Relaxed point defects in GeCdIn2N4 (I-42m)

Each is one defect in a periodic cell, named by the atoms that it adds and removes. Nearby atoms may have rearranged, and its site needn't be the most stable one. Unless it was free, the lattice is the bulk crystal's, which may come from another functional.

N in place of one Ge atom (Cd8Ge7In16N33, charge +1), loosely relaxed in r2SCAN:
64
Lattice="-9.9396 0 0 0 -9.9396 0 -4.9698 -4.9698 9.2714" pbc="T T T"
Cd -2.469 -7.472 0.004
Ge -9.938 -4.971 0.002
Ge -4.969 -4.97 0.002
Cd -7.475 -2.466 0.007
N -9.93 -0.006 0.002
Ge -4.969 0 0.002
N -9.063 -9.064 0.877
N -0.882 -0.882 0.88
N -3.884 -8.857 1.084
N -6.057 -6.056 1.097
N -1.082 -6.056 1.083
N -8.859 -3.884 1.085
N -3.882 -3.882 1.096
N -6.056 -1.08 1.084
In -7.52 -9.977 2.245
In -2.418 -9.902 2.246
In -9.979 -7.523 2.245
In -9.905 -2.421 2.247
In -4.976 -7.465 2.314
In -7.465 -4.976 2.314
In -2.474 -4.965 2.314
In -4.964 -2.474 2.313
N -3.511 -11.312 3.483
N -6.429 -8.567 3.483
N -8.568 -6.431 3.481
N -3.561 -6.379 3.525
N -6.381 -3.558 3.523
N -11.315 -3.512 3.485
N -8.528 -11.352 3.56
N -11.355 -8.526 3.563
Ge -12.407 -12.409 4.619
Cd -4.971 -9.94 4.63
Ge -7.472 -7.474 4.617
Cd -9.939 -4.97 4.63
Cd -4.972 -4.969 4.605
Cd -9.941 -9.94 4.657
Ge -2.503 -7.437 4.66
Ge -7.437 -2.502 4.658
N -11.35 -11.347 5.749
N -8.534 -8.53 5.748
N -6.382 -6.38 5.711
N -3.561 -3.559 5.712
N -6.342 -11.396 5.788
N -3.603 -8.482 5.791
N -11.398 -6.337 5.79
N -8.484 -3.597 5.788
In -4.936 -12.492 7.027
In -9.933 -12.434 6.957
In -12.436 -9.933 6.958
In -7.445 -9.945 6.956
In -9.946 -7.443 6.958
In -5.01 -7.39 7.028
In -7.387 -5.005 7.027
In -12.489 -4.93 7.027
N -11.025 -13.827 8.191
N -13.831 -11.024 8.188
N -8.855 -11.023 8.174
N -11.028 -8.851 8.176
N -6.05 -8.855 8.19
N -8.857 -6.047 8.186
N -5.851 -14.028 8.39
N -14.038 -5.84 8.392
Cd -12.441 -12.438 9.258
Cd -7.44 -7.436 9.258

N in place of one Ge atom (Cd8Ge7In16N33, charge +2, atomic moments summing to 0.8 μB), relaxed in r2SCAN:
64
Lattice="-9.9396 0 0 0 -9.9396 0 -4.9698 -4.9698 9.2714" pbc="T T T"
Ge -4.97 -9.939 0.004
Cd -2.477 -7.463 0.007
Ge -9.94 -4.97 0.004
Ge -4.969 -4.969 0
Cd -7.464 -2.475 0.009
N -9.93 -0.006 0.001
N -9.073 -9.074 0.884
N -0.871 -0.872 0.886
N -3.881 -8.857 1.08
N -6.057 -6.055 1.094
N -1.082 -6.059 1.08
N -8.86 -3.88 1.08
N -3.884 -3.882 1.094
N -6.06 -1.079 1.08
In -7.51 -9.979 2.26
In -2.428 -9.899 2.259
In -9.982 -7.513 2.259
In -4.975 -7.462 2.315
In -7.463 -4.975 2.314
In -2.477 -4.965 2.315
In -4.966 -2.477 2.315
In -9.901 -2.43 2.26
N -3.514 -11.315 3.482
N -6.425 -8.563 3.483
N -8.566 -6.427 3.481
N -3.56 -6.38 3.524
N -6.383 -3.557 3.522
N -11.317 -3.516 3.484
N -8.53 -11.35 3.56
N -11.352 -8.528 3.563
Ge -12.409 -12.409 4.617
Cd -4.97 -9.939 4.63
Ge -7.472 -7.472 4.616
Cd -9.939 -4.97 4.63
Cd -4.972 -4.969 4.598
Cd -9.942 -9.94 4.663
Ge -2.502 -7.437 4.659
Ge -7.436 -2.503 4.659
N -11.352 -11.349 5.749
N -8.532 -8.529 5.748
N -6.38 -6.377 5.711
N -3.564 -3.561 5.712
N -6.344 -11.392 5.787
N -3.599 -8.485 5.791
N -11.394 -6.34 5.79
N -8.487 -3.595 5.787
In -4.932 -12.48 7.013
In -9.934 -12.432 6.954
In -12.433 -9.934 6.956
In -7.447 -9.945 6.954
In -9.945 -7.446 6.956
In -5.014 -7.402 7.014
In -7.399 -5.007 7.014
In -12.477 -4.926 7.013
N -11.028 -13.826 8.196
N -13.831 -11.027 8.195
N -8.854 -11.025 8.175
N -11.027 -8.851 8.177
N -6.053 -8.852 8.196
N -8.853 -6.048 8.194
N -5.839 -14.039 8.379
N -14.048 -5.83 8.382
Cd -12.435 -12.432 9.259
Cd -7.448 -7.445 9.258

N in place of one In atom (Cd8Ge8In15N33, charge +2), loosely relaxed in r2SCAN:
64
Lattice="-9.9396 0 0 0 -9.9396 0 -4.9698 -4.9698 9.2714" pbc="T T T"
Ge -4.992 -4.987 0.015
Cd -2.357 -7.467 0.098
Cd -7.611 -7.445 0.068
N -8.901 -3.87 1.038
N -1.074 -1.11 1.046
N -8.881 -8.89 1.065
N -3.899 -8.84 1.095
N -6.096 -6.077 1.109
N -1.068 -6.029 1.099
N -3.934 -3.897 1.106
N -6.047 -1.085 1.097
In -2.596 -10.133 2.108
In -7.527 -9.942 2.235
In -2.443 -4.969 2.237
In -7.491 -4.906 2.174
In -4.996 -7.464 2.307
In -9.954 -2.494 2.287
In -5.023 -2.514 2.306
N -9.801 -7.319 3.316
N -10.697 -8.065 3.41
N -8.824 -6.614 3.439
N -8.522 -11.39 3.489
N -3.598 -11.33 3.529
N -6.418 -8.557 3.502
N -3.554 -6.368 3.491
N -6.44 -3.626 3.519
N -11.4 -3.521 3.492
Ge -2.51 -12.41 4.62
Cd -5.003 -9.965 4.618
Cd -4.991 -4.939 4.617
Ge -7.478 -2.511 4.619
Cd -9.837 -10.099 4.705
Ge -7.372 -7.64 4.757
Ge -2.642 -7.216 4.804
Cd -10.099 -4.777 4.755
N -6.405 -11.366 5.707
N -11.359 -11.329 5.712
N -3.539 -8.54 5.672
N -6.423 -6.372 5.676
N -8.561 -3.568 5.736
N -3.58 -3.556 5.712
N -8.583 -8.584 5.768
N -11.338 -6.313 5.788
In -5.003 -7.463 6.946
In -9.957 -12.412 7.014
In -4.997 -12.427 6.951
In -7.47 -10.029 7.01
In -12.433 -9.946 6.963
In -9.958 -7.465 7.016
In -7.479 -4.97 6.963
In -12.476 -4.884 7.046
N -6.056 -13.863 8.131
N -13.865 -10.991 8.12
N -6.067 -8.867 8.108
N -13.868 -6.077 8.116
N -11.03 -13.8 8.206
N -8.874 -11.056 8.231
N -11.042 -8.879 8.183
N -8.871 -6.046 8.18
Cd -7.482 -7.526 9.22
Cd -12.442 -7.42 9.235
Ge -14.889 -14.884 9.26
Ge -5.026 -9.974 9.258
Ge -9.966 -4.97 9.267

N in place of one In atom (Cd8Ge8In15N33, charge -2), loosely relaxed in r2SCAN:
64
Lattice="-9.9396 0 0 0 -9.9396 0 -4.9698 -4.9698 9.2714" pbc="T T T"
Ge -4.942 -9.917 0.025
Ge -5.002 -4.972 0.037
Cd -2.37 -7.469 0.07
Cd -7.555 -7.407 0.061
N -8.748 -8.99 0.898
N -1.148 -5.929 0.969
N -3.861 -8.839 1.149
N -8.865 -3.862 1.051
N -3.914 -3.872 1.096
N -6.017 -1.084 1.089
N -1.068 -1.067 1.077
N -6.096 -6.037 1.162
In -7.505 -9.941 2.239
In -2.325 -9.806 2.322
In -4.977 -7.444 2.349
In -7.634 -5.057 2.344
In -2.439 -4.961 2.257
In -9.94 -2.485 2.295
In -4.961 -2.471 2.321
N -9.878 -7.605 2.921
N -8.527 -11.352 3.516
N -3.495 -11.27 3.492
N -6.444 -8.548 3.52
N -3.497 -6.37 3.524
N -6.423 -3.593 3.495
N -11.358 -3.536 3.52
N -10.923 -8.279 3.596
N -9.022 -6.811 3.6
Ge -2.484 -12.397 4.613
Cd -4.976 -9.954 4.583
Cd -4.964 -4.951 4.568
Cd -9.98 -4.936 4.621
Ge -7.455 -2.492 4.611
Cd -9.869 -10.014 4.7
Ge -7.55 -7.602 4.676
Ge -12.321 -7.341 4.669
N -3.483 -8.534 5.609
N -6.484 -6.367 5.588
N -11.34 -11.342 5.734
N -6.383 -11.346 5.716
N -8.551 -3.551 5.713
N -3.565 -3.544 5.707
N -11.329 -6.29 5.833
N -8.55 -8.619 5.852
In -4.986 -7.458 6.779
In -4.969 -12.419 6.947
In -12.424 -9.918 6.934
In -7.472 -4.972 6.916
In -9.938 -12.425 6.988
In -7.445 -10.014 7.049
In -9.939 -7.441 7.008
In -12.446 -4.901 7.025
N -13.885 -6.114 8.039
N -6.046 -13.869 8.108
N -13.849 -10.967 8.116
N -6.029 -8.793 8.069
N -10.998 -13.797 8.215
N -8.892 -11.05 8.238
N -11.031 -8.866 8.183
N -8.841 -6.026 8.187
Ge -5.005 -9.901 9.226
Cd -12.443 -7.419 9.242
Ge -4.94 -5.001 9.205
Cd -7.437 -7.457 9.262

N in place of one In atom (Cd8Ge8In15N33, charge +3, atomic moments summing to 0.7 μB), loosely relaxed in r2SCAN:
64
Lattice="-9.9396 0 0 0 -9.9396 0 -4.9698 -4.9698 9.2714" pbc="T T T"
Cd -7.542 -7.383 0.01
Ge -4.989 -4.984 0.019
Ge -0.055 -5.005 0.001
Cd -2.382 -7.452 0.11
N -8.728 -9.002 0.913
N -8.906 -3.858 1.039
N -3.922 -8.832 1.089
N -6.094 -6.061 1.121
N -1.047 -6.051 1.121
N -3.932 -3.902 1.12
N -6.059 -1.089 1.102
N -1.075 -1.084 1.073
In -2.65 -10.15 2.092
In -7.502 -4.9 2.182
In -7.468 -9.99 2.323
In -5.004 -7.459 2.314
In -2.438 -4.978 2.25
In -9.961 -2.496 2.293
In -5.029 -2.529 2.319
N -10.527 -8.099 3.345
N -9.698 -7.289 3.253
N -8.734 -6.547 3.442
N -8.547 -11.387 3.509
N -3.613 -11.331 3.536
N -6.421 -8.543 3.519
N -3.557 -6.376 3.49
N -6.454 -3.621 3.524
N -11.406 -3.517 3.493
Ge -2.516 -12.408 4.62
Cd -5.005 -9.962 4.636
Cd -5.008 -4.937 4.616
Ge -7.489 -2.514 4.631
Cd -9.853 -10.091 4.738
Cd -10.092 -4.793 4.729
Ge -7.384 -7.61 4.763
Ge -2.685 -7.212 4.827
N -6.416 -11.363 5.709
N -11.375 -11.327 5.721
N -3.564 -8.536 5.7
N -6.42 -6.364 5.699
N -8.581 -3.567 5.74
N -3.592 -3.555 5.705
N -8.586 -8.57 5.768
N -11.334 -6.334 5.764
In -5.002 -12.422 6.943
In -9.967 -12.41 7.01
In -7.478 -10.024 7.007
In -12.44 -9.94 6.972
In -9.962 -7.466 7.017
In -5.028 -7.476 6.966
In -7.505 -4.963 6.963
In -12.472 -4.89 7.002
N -6.078 -13.846 8.134
N -13.875 -10.995 8.125
N -6.083 -8.875 8.135
N -13.859 -6.069 8.113
N -11.062 -13.805 8.206
N -8.88 -11.056 8.23
N -11.042 -8.879 8.187
N -8.886 -6.04 8.191
Cd -7.501 -7.531 9.227
Cd -12.443 -7.431 9.235
Ge -5.017 -4.997 9.195
Ge -9.985 -14.904 9.27

N in place of one In atom (Cd8Ge8In15N33, charge +1, atomic moments summing to 0.7 μB), loosely relaxed in r2SCAN:
64
Lattice="-9.9396 0 0 0 -9.9396 0 -4.9698 -4.9698 9.2714" pbc="T T T"
Cd -2.45 -7.553 0.019
Ge -5.007 -4.996 0.048
Ge -4.981 -0.004 0.008
Cd -7.569 -7.444 0.082
N -1.234 -5.926 0.865
N -8.884 -8.896 1.032
N -3.898 -8.864 1.147
N -8.893 -3.917 1.102
N -3.914 -3.895 1.102
N -6.056 -1.099 1.082
N -1.074 -1.107 1.079
N -6.102 -6.068 1.169
In -2.522 -10.063 2.199
In -7.529 -9.936 2.227
In -7.567 -5.024 2.326
In -2.464 -4.962 2.294
In -9.943 -2.494 2.315
In -5.022 -2.513 2.305
In -4.992 -7.468 2.359
N -10.098 -6.973 3.272
N -8.522 -11.371 3.504
N -3.575 -11.344 3.528
N -6.423 -8.589 3.512
N -8.827 -6.692 3.473
N -3.525 -6.373 3.505
N -6.438 -3.622 3.521
N -11.373 -3.546 3.513
N -10.767 -8.031 3.694
Ge -2.489 -12.419 4.631
Cd -9.87 -9.954 4.594
Cd -4.999 -9.967 4.618
Cd -4.962 -4.959 4.603
Ge -7.471 -2.501 4.623
Ge -7.513 -7.64 4.668
Ge -12.369 -7.316 4.665
Cd -10.073 -4.844 4.78
N -3.472 -8.544 5.603
N -6.459 -6.395 5.59
N -6.396 -11.369 5.727
N -11.316 -11.324 5.679
N -8.552 -3.568 5.734
N -3.564 -3.559 5.728
N -8.555 -8.602 5.852
N -11.362 -6.304 5.864
In -4.972 -7.46 6.804
In -12.4 -9.939 6.913
In -7.467 -5.01 6.917
In -9.954 -12.407 6.983
In -4.984 -12.437 6.953
In -7.463 -10.017 7.022
In -9.957 -7.466 7.023
In -12.472 -4.913 7.066
N -6.059 -13.885 8.115
N -13.825 -10.994 8.107
N -6.021 -8.831 8.083
N -13.895 -6.117 8.111
N -11.013 -13.792 8.219
N -8.881 -11.06 8.249
N -11.042 -8.893 8.2
N -8.854 -6.041 8.189
Ge -4.944 -9.905 9.185
Cd -12.46 -7.457 9.248
Cd -7.456 -7.504 9.22
Ge -4.958 -4.973 9.249

N in place of one In atom (Cd8Ge8In15N33, charge -1, atomic moments summing to 0.7 μB), loosely relaxed in r2SCAN:
64
Lattice="-9.9396 0 0 0 -9.9396 0 -4.9698 -4.9698 9.2714" pbc="T T T"
Ge -4.935 -9.925 0.035
Cd -7.552 -7.417 0.044
Ge -5.001 -4.976 0.038
Cd -2.368 -7.467 0.065
N -8.744 -8.994 0.877
N -1.142 -5.938 0.972
N -8.871 -3.872 1.069
N -3.915 -3.88 1.102
N -6.022 -1.083 1.098
N -1.069 -1.073 1.076
N -3.851 -8.84 1.157
N -6.095 -6.05 1.16
In -7.514 -9.93 2.239
In -2.32 -9.816 2.319
In -7.624 -5.069 2.324
In -2.435 -4.972 2.257
In -9.943 -2.48 2.301
In -4.966 -2.478 2.316
In -4.974 -7.448 2.357
N -9.844 -7.594 2.937
N -8.528 -11.351 3.515
N -3.497 -11.278 3.494
N -6.448 -8.544 3.519
N -3.508 -6.36 3.532
N -6.438 -3.609 3.493
N -11.359 -3.539 3.52
N -10.928 -8.237 3.587
N -9.007 -6.733 3.611
Ge -2.48 -12.4 4.618
Cd -4.981 -9.953 4.575
Cd -10.003 -4.937 4.646
Cd -4.963 -4.948 4.581
Ge -7.462 -2.496 4.611
Cd -9.878 -9.991 4.68
Ge -7.556 -7.58 4.666
Ge -12.319 -7.332 4.668
N -3.48 -8.542 5.596
N -6.478 -6.36 5.59
N -6.383 -11.351 5.71
N -11.334 -11.341 5.729
N -8.556 -3.557 5.71
N -3.562 -3.544 5.714
N -8.552 -8.608 5.843
N -11.339 -6.294 5.852
In -4.984 -7.464 6.77
In -4.972 -12.421 6.95
In -12.42 -9.918 6.926
In -7.477 -4.975 6.916
In -9.937 -12.424 6.986
In -7.449 -10.004 7.036
In -9.942 -7.447 7.011
In -12.444 -4.904 7.042
N -13.883 -6.13 8.041
N -6.049 -13.873 8.104
N -13.847 -10.966 8.111
N -6.025 -8.796 8.067
N -10.984 -13.801 8.22
N -8.89 -11.046 8.233
N -11.037 -8.87 8.191
N -8.839 -6.033 8.192
Ge -5.007 -9.908 9.225
Cd -12.445 -7.424 9.246
Ge -4.94 -5.009 9.197
Cd -7.438 -7.468 9.257

Cd in place of one N atom (Cd9Ge8In16N31, charge +3), loosely relaxed in r2SCAN:
64
Lattice="-9.9396 0 0 0 -9.9396 0 -4.9698 -4.9698 9.2714" pbc="T T T"
Ge -4.986 -9.923 0.047
Cd -2.536 -7.413 0.026
Ge -4.943 -4.93 0.019
Cd -7.465 -2.55 0.022
Cd -7.927 -9.417 0.54
N -3.926 -8.839 1.111
N -1.046 -6.077 1.078
N -8.884 -3.896 1.092
N -3.883 -3.878 1.128
N -1.158 -1.099 1.104
N -5.999 -5.966 1.178
N -6.153 -1.006 1.177
In -9.857 -7.505 2.241
In -2.538 -9.92 2.334
In -4.964 -7.429 2.343
In -2.453 -4.98 2.311
In -9.952 -2.489 2.303
In -7.488 -4.947 2.354
In -4.978 -2.533 2.36
In -7.125 -10.151 2.999
N -3.587 -11.342 3.534
N -11.316 -8.527 3.467
N -8.524 -6.414 3.518
N -3.547 -6.353 3.527
N -11.356 -3.544 3.517
N -8.613 -11.416 3.637
N -6.421 -3.564 3.575
N -6.247 -8.456 3.718
Cd -9.963 -4.992 4.548
Ge -12.382 -7.424 4.577
Cd -4.988 -4.986 4.617
Ge -2.494 -2.484 4.618
Cd -9.991 -9.919 4.655
Ge -7.466 -7.42 4.696
Ge -7.517 -2.571 4.719
Cd -4.823 -9.959 4.784
N -11.379 -11.346 5.74
N -6.423 -11.343 5.711
N -8.549 -8.532 5.74
N -3.502 -8.457 5.732
N -11.313 -6.377 5.699
N -3.595 -3.553 5.701
N -6.407 -6.323 5.781
N -8.647 -3.608 5.767
In -12.426 -4.972 6.803
In -4.991 -12.429 6.91
In -12.393 -9.869 6.903
In -4.995 -7.48 6.896
In -7.59 -4.993 6.938
In -9.993 -12.416 6.968
In -7.484 -9.944 6.956
In -9.96 -7.457 6.951
N -6.169 -13.791 8.109
N -13.9 -10.938 8.064
N -11.152 -13.841 8.249
N -8.901 -11.012 8.175
N -11.019 -8.849 8.196
N -6.076 -8.833 8.159
N -13.845 -6.005 8.168
N -8.941 -6.048 8.217
Cd -12.291 -11.937 9.089
Ge -5.311 -5.134 9.055
Cd -7.526 -7.493 9.245
Ge -5.002 -9.916 9.251

Cd in place of one N atom (Cd9Ge8In16N31, charge +5), loosely relaxed in r2SCAN:
64
Lattice="-9.9396 0 0 0 -9.9396 0 -4.9698 -4.9698 9.2714" pbc="T T T"
N -1.179 -5.985 1.032
N -3.888 -3.884 1.042
N -5.981 -1.178 1.038
N -3.94 -8.843 1.081
N -6.028 -6.026 1.104
N -8.846 -3.94 1.081
N -0.988 -0.98 1.135
In -2.639 -9.931 2.315
Cd -9.578 -9.574 2.329
In -4.946 -7.402 2.307
In -7.406 -4.947 2.307
In -2.572 -4.917 2.319
In -9.929 -2.632 2.305
In -4.92 -2.575 2.323
In -6.934 -10.155 2.567
In -10.161 -6.934 2.57
N -3.57 -11.369 3.533
N -8.552 -11.307 3.49
N -11.306 -8.56 3.492
N -3.525 -6.394 3.537
N -11.367 -3.561 3.525
N -6.391 -3.536 3.541
N -6.319 -8.479 3.572
N -8.479 -6.325 3.57
Cd -4.976 -4.981 4.624
Ge -2.491 -2.492 4.642
Ge -7.441 -12.417 4.656
Cd -4.889 -9.958 4.699
Ge -7.464 -7.466 4.665
Ge -12.412 -7.449 4.656
Cd -9.965 -4.885 4.694
Cd -9.976 -9.973 5.008
N -6.38 -11.314 5.715
N -3.507 -8.565 5.722
N -11.306 -6.379 5.71
N -6.375 -6.372 5.718
N -3.578 -3.584 5.703
N -8.575 -3.507 5.716
N -11.398 -11.397 5.803
N -8.521 -8.523 5.77
In -4.976 -7.527 6.841
In -7.53 -4.975 6.833
In -4.961 -12.422 6.886
In -12.419 -4.97 6.887
In -9.96 -12.445 7.005
In -12.446 -9.957 7.006
In -7.445 -9.952 6.98
In -9.947 -7.445 6.981
N -6.108 -13.808 8.089
N -13.808 -6.106 8.096
N -11.081 -13.869 8.205
N -13.868 -11.076 8.202
N -8.873 -11.022 8.156
N -11.024 -8.866 8.158
N -6.026 -8.837 8.158
N -8.833 -6.018 8.156
Ge -5.22 -5.218 8.872
Cd -12.314 -12.314 9.169
Ge -9.939 -9.941 9.24
Ge -4.976 -9.934 9.249
Cd -7.504 -7.507 9.175
Cd -7.499 -12.431 9.258
Cd -12.431 -7.495 9.264
Ge -9.932 -4.977 9.252

Cd in place of one N atom (Cd9Ge8In16N31, charge -1), loosely relaxed in r2SCAN:
64
Lattice="-9.9396 0 0 0 -9.9396 0 -4.9698 -4.9698 9.2714" pbc="T T T"
Cd -2.48 -7.518 0.031
Cd -7.493 -2.499 0.029
Ge -5.045 -9.96 0.08
Ge -4.896 -4.899 0.05
Cd -8.342 -8.768 0.695
N -3.942 -8.881 1.145
N -1.117 -6.034 1.078
N -8.884 -3.928 1.125
N -3.837 -3.824 1.11
N -1.166 -1.186 1.078
N -6.067 -1.145 1.186
N -5.903 -5.883 1.282
In -2.477 -9.951 2.309
In -9.851 -7.311 2.342
In -2.49 -4.959 2.316
In -9.97 -2.51 2.328
In -4.993 -7.482 2.386
In -7.485 -4.951 2.413
In -4.96 -2.54 2.385
In -7.323 -10.092 2.646
N -11.3 -8.494 3.46
N -3.562 -6.357 3.529
N -8.596 -11.434 3.643
N -3.54 -11.367 3.555
N -11.367 -3.575 3.564
N -6.394 -3.569 3.624
N -6.313 -8.542 3.71
N -8.539 -6.293 3.702
Cd -9.976 -9.935 4.628
Ge -2.466 -7.443 4.571
Cd -4.953 -10.069 4.7
Ge -7.487 -7.462 4.702
Cd -10.022 -4.952 4.701
Cd -4.987 -5.009 4.683
Ge -7.506 -2.556 4.737
Ge -12.433 -2.512 4.67
N -3.54 -8.573 5.588
N -11.381 -6.404 5.749
N -11.354 -11.366 5.763
N -6.413 -11.408 5.798
N -8.572 -8.564 5.773
N -6.414 -6.392 5.77
N -8.627 -3.589 5.814
N -3.578 -3.584 5.766
In -12.414 -9.853 6.846
In -5.033 -7.636 6.797
In -7.557 -5.029 6.948
In -9.993 -12.453 7.023
In -4.996 -12.499 7.02
In -7.51 -10.003 6.975
In -9.986 -7.473 6.968
In -12.504 -5.041 6.977
N -13.906 -10.903 8.041
N -13.908 -6.315 7.994
N -6.146 -13.94 8.134
N -8.894 -11.053 8.239
N -11.033 -8.887 8.211
N -6.119 -8.888 8.151
N -8.987 -6.037 8.189
N -11.185 -13.832 8.312
Cd -12.136 -11.708 9.054
Ge -5.058 -5.238 9.106
Cd -7.513 -7.452 9.19
Ge -5.017 -9.917 9.259

Cd in place of one N atom (Cd9Ge8In16N31, charge +4, atomic moments summing to 0.6 μB), loosely relaxed in r2SCAN:
64
Lattice="-9.9396 0 0 0 -9.9396 0 -4.9698 -4.9698 9.2714" pbc="T T T"
Cd -7.459 -2.513 0
N -1.168 -5.981 1.042
N -5.98 -1.167 1.05
N -3.935 -8.845 1.083
N -6.041 -6.04 1.108
N -8.847 -3.935 1.082
N -3.896 -3.894 1.065
N -1.051 -1.049 1.104
Cd -9.546 -9.55 2.155
In -2.623 -9.935 2.316
In -4.939 -7.403 2.317
In -7.404 -4.939 2.316
In -2.557 -4.927 2.328
In -9.933 -2.621 2.31
In -4.927 -2.561 2.333
In -6.968 -10.096 2.539
In -10.094 -6.976 2.528
N -3.568 -11.365 3.541
N -8.549 -11.305 3.479
N -11.299 -8.555 3.481
N -3.526 -6.39 3.549
N -11.366 -3.561 3.532
N -6.289 -8.474 3.608
N -8.476 -6.293 3.603
N -6.388 -3.533 3.552
Ge -12.427 -12.428 4.646
Ge -7.459 -12.407 4.647
Ge -12.4 -7.462 4.646
Cd -4.974 -4.978 4.632
Cd -4.892 -9.964 4.712
Ge -7.456 -7.457 4.67
Cd -9.973 -4.894 4.698
Cd -9.966 -9.965 4.905
N -6.388 -11.319 5.721
N -3.496 -8.566 5.73
N -11.313 -6.386 5.718
N -6.373 -6.366 5.731
N -3.574 -3.576 5.713
N -8.584 -3.5 5.722
N -11.381 -11.378 5.782
N -8.525 -8.525 5.76
In -4.973 -7.528 6.842
In -7.54 -4.972 6.835
In -4.968 -12.423 6.895
In -12.418 -4.973 6.894
In -9.969 -12.431 7.009
In -12.431 -9.966 7.009
In -7.457 -9.951 6.975
In -9.949 -7.458 6.975
N -6.115 -13.821 8.084
N -13.814 -6.11 8.093
N -11.082 -13.861 8.208
N -13.86 -11.077 8.204
N -8.871 -11.022 8.17
N -11.023 -8.867 8.172
N -6.03 -8.844 8.15
N -8.846 -6.025 8.151
Ge -5.208 -5.207 8.898
Cd -12.37 -12.368 9.233
Ge -4.977 -9.932 9.246
Cd -7.51 -7.51 9.19
Cd -7.485 -12.432 9.265
Ge -9.944 -9.946 9.255
Ge -9.933 -4.978 9.251

Cd in place of one Ge atom (Cd9Ge7In16N32, charge -2), relaxed in r2SCAN:
64
Lattice="-9.9396 0 0 0 -9.9396 0 -4.9698 -4.9698 9.2714" pbc="T T T"
Cd -0.004 -9.929 0.007
Cd -2.506 -7.433 0.023
Ge -9.938 -4.971 0.001
Ge -4.97 -4.968 0.002
Cd -7.438 -2.502 0.015
Ge -4.97 -0.002 0.001
N -3.915 -8.862 1.121
N -6.037 -6.034 1.103
N -1.078 -6.026 1.123
N -8.86 -3.911 1.118
N -3.905 -3.902 1.104
N -6.03 -1.079 1.12
N -8.67 -8.665 1.26
N -1.274 -1.268 1.253
In -2.518 -9.971 2.343
In -7.425 -9.91 2.343
In -9.908 -7.42 2.347
In -4.982 -7.448 2.327
In -7.449 -4.98 2.328
In -2.492 -4.958 2.329
In -9.97 -2.513 2.339
In -4.96 -2.491 2.329
N -8.529 -11.351 3.507
N -11.352 -8.528 3.504
N -3.568 -6.372 3.542
N -6.372 -3.569 3.544
N -3.604 -11.369 3.594
N -6.341 -8.508 3.589
N -8.509 -6.335 3.595
N -11.371 -3.596 3.588
Cd -9.94 -9.939 4.587
Cd -4.973 -9.938 4.634
Ge -2.476 -7.467 4.616
Cd -9.943 -4.966 4.633
Ge -7.464 -2.478 4.618
Ge -12.433 -12.433 4.658
Ge -7.444 -7.446 4.658
Cd -4.97 -4.972 4.677
N -11.339 -11.339 5.73
N -6.4 -11.308 5.682
N -3.541 -8.571 5.682
N -8.54 -8.54 5.728
N -11.309 -6.401 5.68
N -8.573 -3.541 5.684
N -6.379 -6.381 5.767
N -3.559 -3.561 5.765
In -9.928 -12.418 6.945
In -4.998 -12.394 6.926
In -7.462 -9.951 6.944
In -12.418 -9.93 6.943
In -9.951 -7.463 6.942
In -4.939 -7.486 6.931
In -12.395 -5.003 6.929
In -7.487 -4.943 6.928
N -6.239 -13.641 8.012
N -13.653 -6.227 8.018
N -10.995 -13.833 8.15
N -13.832 -10.996 8.151
N -8.875 -11.004 8.17
N -11.005 -8.875 8.167
N -6.046 -8.887 8.15
N -8.886 -6.048 8.151
Cd -12.403 -12.404 9.242
Cd -7.477 -7.477 9.24

Cd in place of one Ge atom (Cd9Ge7In16N32, charge -1, atomic moments summing to 0.8 μB), relaxed in r2SCAN:
64
Lattice="-9.9396 0 0 0 -9.9396 0 -4.9698 -4.9698 9.2714" pbc="T T T"
Cd -0.008 -9.931 0.011
Cd -2.514 -7.424 0.012
Ge -9.939 -4.971 0.002
Ge -4.97 -4.968 0.004
Cd -7.416 -2.522 0.042
Ge -4.969 -0.002 0.001
N -3.908 -8.859 1.114
N -6.037 -6.033 1.107
N -1.081 -6.031 1.115
N -8.861 -3.912 1.119
N -3.906 -3.903 1.109
N -6.027 -1.078 1.121
N -8.66 -8.681 1.236
N -1.259 -1.281 1.233
In -2.515 -9.962 2.329
In -9.918 -7.425 2.331
In -4.978 -7.447 2.326
In -7.448 -4.98 2.331
In -2.493 -4.962 2.327
In -4.96 -2.492 2.332
In -7.411 -9.918 2.353
In -9.962 -2.529 2.352
N -8.532 -11.349 3.508
N -11.35 -8.531 3.507
N -3.569 -6.371 3.543
N -6.375 -3.566 3.542
N -3.586 -11.359 3.579
N -6.338 -8.508 3.59
N -8.52 -6.353 3.58
N -11.371 -3.601 3.59
Cd -9.939 -9.941 4.595
Cd -4.965 -9.937 4.634
Ge -2.481 -7.461 4.616
Cd -9.943 -4.975 4.635
Ge -7.464 -2.477 4.617
Ge -12.429 -12.431 4.658
Ge -7.447 -7.45 4.657
Cd -4.973 -4.968 4.667
N -11.341 -11.337 5.731
N -6.397 -11.305 5.68
N -3.544 -8.555 5.701
N -8.542 -8.538 5.729
N -11.326 -6.397 5.7
N -8.576 -3.544 5.681
N -6.385 -6.372 5.763
N -3.568 -3.555 5.761
In -9.929 -12.415 6.942
In -5.001 -12.384 6.928
In -7.465 -9.95 6.94
In -12.415 -9.933 6.948
In -9.946 -7.465 6.947
In -4.97 -7.493 6.926
In -12.388 -4.97 6.925
In -7.496 -4.939 6.93
N -6.226 -13.653 8.024
N -13.642 -6.237 8.028
N -10.997 -13.829 8.155
N -13.834 -10.995 8.153
N -8.879 -11 8.165
N -11.007 -8.871 8.17
N -6.051 -8.884 8.155
N -8.885 -6.046 8.152
Cd -12.39 -12.386 9.239
Cd -7.494 -7.491 9.237
